Relaxed point defects in ZrSi (Cmcm)

Each is one defect in a periodic cell, named by the atoms that it adds and removes. Nearby atoms may have rearranged, and its site needn't be the most stable one. Unless it was free, the lattice is the bulk crystal's, which may come from another functional.

Sn in place of one Zr atom (Si24SnZr23), relaxed in r2SCAN:
48
Lattice="0 -9.9454 0 5.6522 4.9727 -7.5213 5.6522 -4.9727 7.5213" pbc="T T T"
Sn 5.652 -3.203 -6.581
Si 5.652 -0.57 -6.581
Zr 5.652 -6.383 -4.706
Si 3.746 -4.234 -4.686
Si 7.559 -4.234 -4.686
Zr 3.787 -1.449 -4.727
Zr 7.517 -1.449 -4.727
Si 5.652 0.836 -4.687
Si 3.744 -5.766 -2.806
Si 7.56 -5.766 -2.806
Zr 5.652 -3.555 -2.82
Si 5.652 -0.784 -2.842
Zr 3.769 1.431 -2.83
Zr 7.536 1.431 -2.83
Si 1.906 -9.207 -0.955
Si 5.652 -9.195 -0.955
Si 9.398 -9.207 -0.955
Zr 5.652 -6.433 -0.951
Zr 3.791 -1.468 -0.95
Zr 7.513 -1.468 -0.95
Zr 1.865 -6.422 -0.914
Zr 9.439 -6.422 -0.914
Si 3.767 -4.222 -0.935
Si 7.538 -4.222 -0.935
Zr 3.803 -8.519 0.94
Zr 7.502 -8.519 0.94
Si 3.776 -5.77 0.94
Si 7.528 -5.77 0.94
Zr 1.905 -3.503 0.94
Zr 5.652 -3.544 0.94
Zr 9.4 -3.503 0.94
Si 1.929 -0.793 0.94
Si 5.652 -0.782 0.94
Si 9.375 -0.793 0.94
Zr 3.791 -11.413 2.83
Zr 7.513 -11.413 2.83
Si 5.652 -9.195 2.836
Zr 5.652 -6.433 2.831
Si 3.767 -4.222 2.815
Si 7.538 -4.222 2.815
Si 5.652 -10.73 4.722
Zr 3.769 -8.515 4.711
Zr 7.536 -8.515 4.711
Si 3.744 -5.766 4.686
Si 7.56 -5.766 4.686
Zr 5.652 -3.555 4.701
Si 5.652 -9.109 6.568
Zr 5.652 -6.383 6.587

Sn in place of one Si atom (Si23SnZr24), relaxed in r2SCAN:
48
Lattice="0 -9.9454 0 5.6522 4.9727 -7.5213 5.6522 -4.9727 7.5213" pbc="T T T"
Zr 5.652 -3.647 -6.581
Sn 5.652 -0.853 -6.581
Zr 5.652 -6.407 -4.714
Si 3.762 -4.201 -4.705
Si 7.543 -4.201 -4.705
Zr 3.696 -1.463 -4.628
Zr 7.609 -1.463 -4.628
Si 5.652 0.846 -4.638
Si 3.791 -5.741 -2.843
Si 7.513 -5.741 -2.843
Zr 5.652 -3.518 -2.826
Si 5.652 -0.768 -2.819
Zr 3.759 1.451 -2.81
Zr 7.546 1.451 -2.81
Zr 1.957 -6.436 -1.013
Zr 9.348 -6.436 -1.013
Si 1.89 -9.173 -0.935
Si 5.652 -9.174 -0.937
Si 9.414 -9.173 -0.935
Zr 5.652 -6.417 -0.941
Si 3.776 -4.201 -0.948
Si 7.528 -4.201 -0.948
Zr 3.771 -1.447 -0.939
Zr 7.533 -1.447 -0.939
Zr 3.773 -8.498 0.94
Zr 7.532 -8.498 0.94
Si 3.768 -5.742 0.94
Si 7.536 -5.742 0.94
Zr 1.913 -3.502 0.94
Zr 5.652 -3.529 0.94
Zr 9.391 -3.502 0.94
Si 1.902 -0.779 0.94
Si 5.652 -0.773 0.94
Si 9.402 -0.779 0.94
Zr 3.771 -11.392 2.82
Zr 7.533 -11.392 2.82
Si 5.652 -9.174 2.817
Zr 5.652 -6.417 2.821
Si 3.776 -4.201 2.828
Si 7.528 -4.201 2.828
Si 5.652 -10.714 4.7
Zr 3.759 -8.494 4.691
Zr 7.546 -8.494 4.691
Si 3.791 -5.741 4.724
Si 7.513 -5.741 4.724
Zr 5.652 -3.518 4.707
Si 5.652 -9.099 6.518
Zr 5.652 -6.407 6.594
